Relaxed structures: Pm-3m ScAl3(111) on Pm-3m TiTc(111)

4 cells of ScAl3(111) on 7 of TiTc(111), with [1-10] along [2-31]; the film is strained by +0.1% and +0.1% in the plane and +0.2% along its normal. The learned potential PET-MAD placed the film on the substrate, for up to three pairs of terminations. DFT then relaxed up to 6 Å on each side of the interface, with the rest of the substrate held and the rest of the film rigid, and the same atoms of each slab alone.

The interface (60 Al, 20 Sc, 49 Tc and 49 Ti atoms), relaxed in r2SCAN+rVV10:
178
Lattice="-2.1836 11.3462 0 -8.7343 -7.5641 0 0 0 36" pbc="T T F"
Ti -8.73 -5.054 6.521
Ti -6.547 -1.272 6.521
Ti -2.18 -1.272 6.521
Ti -8.73 2.51 6.521
Ti -4.363 2.51 6.521
Ti -6.547 6.292 6.521
Ti -2.18 6.292 6.521
Tc -8.732 -2.529 7.321
Tc -4.365 -2.529 7.321
Tc -6.549 1.253 7.321
Tc -2.182 1.253 7.321
Tc -8.732 5.035 7.321
Tc -4.365 5.035 7.321
Tc -2.182 8.818 7.321
Ti -6.548 -3.784 8.12
Ti -8.731 -0.002 8.12
Ti -4.364 -0.002 8.12
Ti -10.915 3.78 8.12
Ti -6.548 3.78 8.12
Ti -2.181 3.78 8.12
Ti -4.364 7.562 8.12
Tc -8.733 -5.044 8.989
Tc -6.55 -1.262 8.989
Tc -2.183 -1.262 8.989
Tc -8.733 2.52 8.989
Tc -4.366 2.52 8.989
Tc -6.55 6.302 8.989
Tc -2.183 6.302 8.989
Ti -8.734 -2.522 9.916
Ti -4.367 -2.522 9.916
Ti -6.551 1.26 9.916
Ti -2.183 1.26 9.916
Ti -8.734 5.042 9.916
Ti -4.367 5.042 9.916
Ti -2.183 8.824 9.916
Tc -6.55 -3.783 10.776
Tc -8.734 -0.001 10.776
Tc -4.367 -0.001 10.776
Tc -6.55 3.781 10.776
Tc -2.183 3.781 10.776
Tc -4.367 7.563 10.776
Tc -2.183 11.345 10.776
Ti -8.734 -5.043 11.657
Ti -6.551 -1.261 11.657
Ti -2.184 -1.261 11.657
Ti -8.734 2.521 11.657
Ti -4.367 2.521 11.657
Ti -6.551 6.303 11.657
Ti -2.184 6.303 11.657
Tc -8.734 -2.521 12.548
Tc -4.367 -2.521 12.548
Tc -6.551 1.261 12.548
Tc -2.184 1.261 12.548
Tc -8.734 5.043 12.548
Tc -4.367 5.043 12.548
Tc -2.184 8.825 12.548
Ti -8.73 -7.555 13.423
Ti -6.549 -3.79 13.425
Ti -8.72 -0.004 13.422
Ti -4.362 0.009 13.427
Ti -6.549 3.795 13.437
Ti -2.18 3.789 13.426
Ti -4.363 7.567 13.412
Tc -8.724 -5.04 14.348
Tc -6.529 -1.266 14.325
Tc -2.179 -1.251 14.323
Tc -8.72 2.534 14.317
Tc -4.372 2.552 14.323
Tc -6.541 6.309 14.332
Tc -2.175 6.307 14.326
Ti -8.714 -2.54 15.217
Ti -4.359 -2.515 15.214
Ti -6.529 1.282 15.207
Ti -2.166 1.282 15.213
Ti -8.719 5.051 15.216
Ti -4.382 5.068 15.236
Ti -2.163 8.82 15.204
Tc -8.701 -0.01 16.029
Tc -4.362 7.584 16.031
Tc -8.728 -7.557 16.068
Tc -6.529 -3.788 16.072
Tc -4.36 0.021 16.065
Tc -2.156 3.803 16.07
Tc -6.55 3.817 16.165
Ti -6.504 -1.254 17.008
Ti -2.174 -1.271 16.969
Ti -8.739 2.48 16.975
Ti -4.393 2.611 16.965
Ti -2.196 6.294 17.008
Ti -8.697 -5.04 17.147
Ti -6.507 6.349 17.069
Tc -2.21 1.316 17.784
Tc -8.766 4.965 17.836
Tc -8.647 -2.503 17.928
Tc -6.527 1.353 17.861
Tc -4.357 -2.446 18.03
Tc -4.381 5.085 18.032
Tc -2.109 8.737 17.954
Al -8.575 -0.062 18.538
Al -4.367 7.607 18.499
Al -6.403 -3.928 18.57
Al -4.347 0.122 18.626
Al -2.139 3.911 18.573
Al -2.291 11.221 18.568
Sc -6.712 4.003 19.139
Al -4.238 2.767 19.75
Al -2.391 -1.391 19.833
Al -9.17 2.199 19.798
Sc -6.294 -1.59 20.014
Sc -2.185 6.651 19.964
Al -8.475 -3.657 20.135
Al -7.28 -6.173 20.218
Sc -1.598 1.619 20.223
Al -6.639 1.216 20.278
Sc -6.31 7.14 20.537
Al -5.551 4.281 22.186
Al -6.594 -3.406 22.292
Al -4.448 -1.623 22.348
Sc -10.519 3.262 22.275
Al -2.834 3.284 22.266
Al -3.993 8.747 22.275
Al -8.775 -5.24 22.419
Sc -9.383 -2.383 22.447
Al -7.205 -0.484 22.432
Al -2.347 0.218 22.436
Al -9.938 0.441 22.376
Sc -4.958 1.35 22.416
Al -7.748 2.412 22.372
Al -8.096 5.201 22.431
Al -3.47 6.105 22.462
Sc -7.206 -4.964 24.751
Al -5.023 -3.073 24.751
Al -7.752 -2.127 24.751
Sc -2.839 -1.181 24.751
Al -5.569 -0.236 24.751
Sc -8.298 0.71 24.751
Al -0.656 0.71 24.751
Al -3.385 1.655 24.751
Al -6.115 2.601 24.751
Al -8.844 3.546 24.751
Al -1.202 3.546 24.751
Sc -3.931 4.492 24.751
Al -6.661 5.437 24.751
Al -1.747 6.383 24.751
Al -4.477 7.328 24.751
Al -2.293 9.219 24.751
Al -7.75 -6.527 27.13
Al -5.585 -4.649 27.13
Al -8.292 -3.708 27.128
Al -3.383 -2.745 27.13
Sc -6.116 -1.81 27.067
Al -8.842 -0.854 27.13
Al -1.217 -0.867 27.13
Al -3.925 0.074 27.128
Al -6.676 1.024 27.13
Al -9.384 1.965 27.128
Sc -1.749 1.972 27.067
Al -4.475 2.929 27.13
Sc -7.208 3.863 27.067
Al -2.309 4.806 27.13
Al -5.017 5.747 27.128
Sc -2.841 7.645 27.067
Sc -9.393 -2.438 29.443
Sc -5.026 1.344 29.443
Sc -10.484 3.236 29.443
Sc -6.117 7.018 29.443
Al -8.819 -5.269 29.529
Al -6.67 -3.408 29.528
Al -4.452 -1.487 29.529
Al -7.22 -0.531 29.527
Al -9.911 0.404 29.529
Al -2.303 0.374 29.528
Al -7.762 2.265 29.528
Al -2.853 3.251 29.527
Al -5.544 4.186 29.529
Al -8.312 5.142 29.527
Al -3.395 6.047 29.528
Al -3.945 8.924 29.527

The strained slab of Pm-3m ScAl3(111) alone (60 Al and 20 Sc atoms), relaxed in r2SCAN+rVV10:
80
Lattice="-2.1836 11.3462 0 -8.7343 -7.5641 0 0 0 23.04" pbc="T T F"
Al -7.728 -6.487 6.673
Al -5.586 -4.616 6.685
Al -8.253 -3.693 6.685
Al -3.361 -2.705 6.674
Al -8.82 -0.814 6.673
Al -1.219 -0.834 6.685
Al -3.886 0.089 6.685
Al -6.678 1.057 6.685
Al -9.345 1.98 6.685
Al -4.452 2.968 6.674
Al -2.311 4.839 6.685
Al -4.978 5.762 6.685
Sc -6.099 -1.784 6.847
Sc -1.732 1.998 6.847
Sc -7.19 3.889 6.847
Sc -2.823 7.671 6.847
Al -8.806 -5.243 9.131
Al -6.653 -3.385 9.132
Al -4.439 -1.461 9.131
Al -7.203 -0.503 9.131
Al -9.898 0.43 9.131
Al -2.286 0.397 9.132
Al -7.745 2.288 9.132
Al -2.836 3.279 9.131
Al -5.53 4.212 9.131
Al -8.295 5.17 9.131
Al -3.378 6.07 9.132
Al -3.928 8.952 9.131
Sc -9.372 -2.41 9.179
Sc -5.005 1.372 9.179
Sc -10.464 3.263 9.179
Sc -6.097 7.045 9.179
Sc -7.192 -4.94 11.519
Al -5.008 -3.049 11.519
Al -7.738 -2.104 11.519
Sc -2.825 -1.158 11.519
Al -5.554 -0.213 11.519
Sc -8.284 0.733 11.519
Al -0.641 0.733 11.519
Al -3.37 1.678 11.519
Al -6.1 2.624 11.519
Al -8.829 3.569 11.519
Al -1.187 3.569 11.519
Sc -3.916 4.515 11.519
Al -6.646 5.46 11.519
Al -1.733 6.406 11.519
Al -4.462 7.351 11.519
Al -2.279 9.242 11.519
Sc -6.101 -1.787 13.835
Sc -1.734 1.995 13.835
Sc -7.193 3.886 13.835
Sc -2.826 7.668 13.835
Al -7.735 -6.503 13.899
Al -5.57 -4.625 13.899
Al -8.277 -3.685 13.897
Al -3.368 -2.721 13.899
Al -8.827 -0.83 13.899
Al -1.203 -0.843 13.899
Al -3.91 0.097 13.897
Al -6.662 1.048 13.899
Al -9.369 1.988 13.897
Al -4.46 2.952 13.899
Al -2.295 4.83 13.899
Al -5.002 5.77 13.897
Sc -9.378 -2.414 16.211
Sc -5.011 1.368 16.211
Sc -10.47 3.259 16.211
Sc -6.103 7.041 16.211
Al -8.805 -5.245 16.298
Al -6.655 -3.385 16.296
Al -4.438 -1.463 16.298
Al -7.206 -0.508 16.296
Al -9.896 0.428 16.298
Al -2.288 0.397 16.296
Al -7.747 2.288 16.296
Al -2.838 3.274 16.296
Al -5.529 4.21 16.298
Al -8.297 5.165 16.296
Al -3.38 6.07 16.296
Al -3.93 8.947 16.296

The interface (60 Al, 20 Sc, 49 Tc and 49 Ti atoms), relaxed in r2SCAN+rVV10:
178
Lattice="-2.1836 11.3462 0 -8.7343 -7.5641 0 0 0 35.84" pbc="T T F"
Tc -8.739 -2.531 6.6
Tc -4.371 -2.53 6.6
Tc -6.555 1.252 6.6
Tc -2.188 1.252 6.6
Tc -8.739 5.034 6.6
Tc -4.371 5.034 6.6
Tc -2.188 8.816 6.6
Ti -6.55 -3.789 7.268
Ti -8.734 -0.007 7.268
Ti -4.367 -0.007 7.268
Ti -6.55 3.775 7.268
Ti -2.183 3.775 7.268
Ti -4.367 7.557 7.268
Ti -2.183 11.339 7.268
Tc -8.735 -5.047 7.94
Tc -6.551 -1.265 7.94
Tc -2.184 -1.265 7.94
Tc -8.735 2.518 7.94
Tc -4.367 2.518 7.94
Tc -6.551 6.3 7.94
Tc -2.184 6.3 7.94
Ti -8.734 -2.523 9.016
Ti -4.366 -2.523 9.016
Ti -6.55 1.259 9.016
Ti -2.183 1.259 9.016
Ti -8.734 5.041 9.016
Ti -4.366 5.041 9.016
Ti -2.183 8.823 9.016
Tc -6.55 -3.783 9.849
Tc -8.733 -0.001 9.849
Tc -4.366 -0.001 9.849
Tc -6.55 3.781 9.849
Tc -2.183 3.781 9.849
Tc -4.366 7.563 9.849
Tc -2.183 11.345 9.849
Ti -8.735 -5.043 10.737
Ti -6.551 -1.261 10.737
Ti -2.184 -1.261 10.737
Ti -8.735 2.521 10.737
Ti -4.367 2.521 10.737
Ti -6.551 6.303 10.737
Ti -2.184 6.303 10.737
Tc -8.734 -2.521 11.632
Tc -4.367 -2.521 11.632
Tc -6.551 1.261 11.632
Tc -2.184 1.261 11.632
Tc -8.734 5.043 11.632
Tc -4.367 5.043 11.632
Tc -2.184 8.825 11.632
Ti -6.551 -3.782 12.524
Ti -8.734 0 12.524
Ti -4.367 0 12.524
Ti 0 0 12.524
Ti -6.551 3.782 12.524
Ti -2.184 3.782 12.524
Ti -4.367 7.564 12.524
Tc -8.735 -5.037 13.391
Tc -6.55 -1.257 13.405
Tc -2.189 -1.268 13.434
Tc -8.733 2.526 13.406
Tc -4.367 2.524 13.406
Tc -6.538 6.311 13.433
Tc -2.191 6.317 13.433
Ti -8.747 -2.483 14.252
Ti -4.345 -2.538 14.291
Ti -2.205 1.238 14.254
Ti -6.548 1.263 14.282
Ti -8.699 5.042 14.254
Ti -4.36 5.072 14.291
Ti -2.206 8.822 14.291
Tc -6.539 -3.787 15.155
Tc -8.751 0.023 15.198
Tc -4.369 -0.023 15.199
Tc -0.013 0.006 15.155
Tc -6.524 3.798 15.197
Tc -2.175 3.805 15.155
Tc -4.364 7.574 15.315
Ti -8.733 -5.033 15.912
Ti -6.564 -1.263 15.995
Ti -8.73 2.544 15.998
Ti -4.355 2.519 15.996
Ti -2.193 -1.282 16.132
Ti -6.514 6.316 16.137
Ti -2.201 6.341 16.13
Tc -4.435 -2.571 17.136
Tc -8.691 -2.469 17.064
Tc -6.551 1.267 17.082
Tc -2.245 1.291 17.065
Tc -8.717 4.989 17.064
Tc -4.286 5.021 17.131
Tc -2.194 8.927 17.134
Ti -6.678 -3.887 17.532
Ti -0.034 0.181 17.534
Ti -2.031 3.741 17.531
Ti -8.759 0.04 17.657
Ti -4.385 -0.031 17.653
Ti -6.513 3.795 17.657
Ti -4.362 7.576 17.888
Al -6.467 -1.49 18.815
Al -8.982 2.58 18.818
Al -4.205 2.725 18.819
Al -8.291 -3.43 19.648
Al -3.701 -2.165 19.624
Al -1.599 2.107 19.642
Al -4.993 5.454 19.62
Al -2.217 8.079 19.624
Al -7.559 -6.222 19.656
Sc -5.301 -4.447 19.792
Sc -1.196 -0.732 19.798
Sc -2.213 5.204 19.796
Sc -6.545 1.269 19.863
Al -8.655 -0.674 20.135
Al -3.799 0.421 20.126
Al -7.174 4.066 20.132
Sc -4.359 7.572 21.789
Al -7.083 -4.74 22.13
Al -4.885 -2.849 22.149
Al -0.56 0.956 22.132
Al -1.073 3.804 22.124
Al -3.818 4.762 22.144
Al -2.198 9.448 22.139
Sc -7.574 -1.927 22.218
Al -2.719 -0.928 22.22
Sc -3.265 1.978 22.212
Sc -8.801 3.755 22.216
Al -6.554 5.684 22.223
Al -1.628 6.613 22.225
Al -5.444 0.044 22.257
Al -8.158 0.932 22.257
Al -6.033 2.835 22.262
Sc -8.728 -5.032 24.548
Al -6.544 -3.141 24.548
Al -9.274 -2.195 24.548
Sc -4.361 -1.25 24.548
Al -7.09 -0.304 24.548
Sc -9.819 0.641 24.548
Al -2.177 0.641 24.548
Al -4.906 1.587 24.548
Al -7.636 2.532 24.548
Al -10.365 3.478 24.548
Al -2.723 3.478 24.548
Sc -5.452 4.424 24.548
Al -8.182 5.369 24.548
Al -3.269 6.315 24.548
Al -5.998 7.26 24.548
Al -3.815 9.151 24.548
Al -7.646 -6.284 26.927
Sc -5.454 -4.402 26.863
Al -8.189 -3.47 26.927
Al -3.279 -2.502 26.927
Al -5.99 -1.562 26.925
Al -8.738 -0.611 26.927
Sc -1.087 -0.62 26.863
Al -3.822 0.312 26.927
Sc -6.546 1.271 26.863
Al -9.281 2.203 26.927
Al -1.623 2.22 26.925
Al -4.37 3.171 26.927
Al -7.082 4.111 26.925
Sc -2.179 5.053 26.863
Al -4.914 5.985 26.927
Al -2.715 7.893 26.925
Sc -7.641 -1.88 29.24
Sc -3.274 1.902 29.24
Sc -8.733 3.793 29.24
Sc -4.366 7.575 29.24
Al -7.114 -4.718 29.324
Al -4.903 -2.799 29.326
Al -2.747 -0.937 29.324
Al -5.439 -0.007 29.324
Al -8.206 0.955 29.324
Al -0.536 0.983 29.326
Al -5.995 2.874 29.326
Al -1.072 3.775 29.324
Al -3.839 4.737 29.324
Al -6.531 5.666 29.324
Al -1.627 6.656 29.326
Al -2.164 9.448 29.324
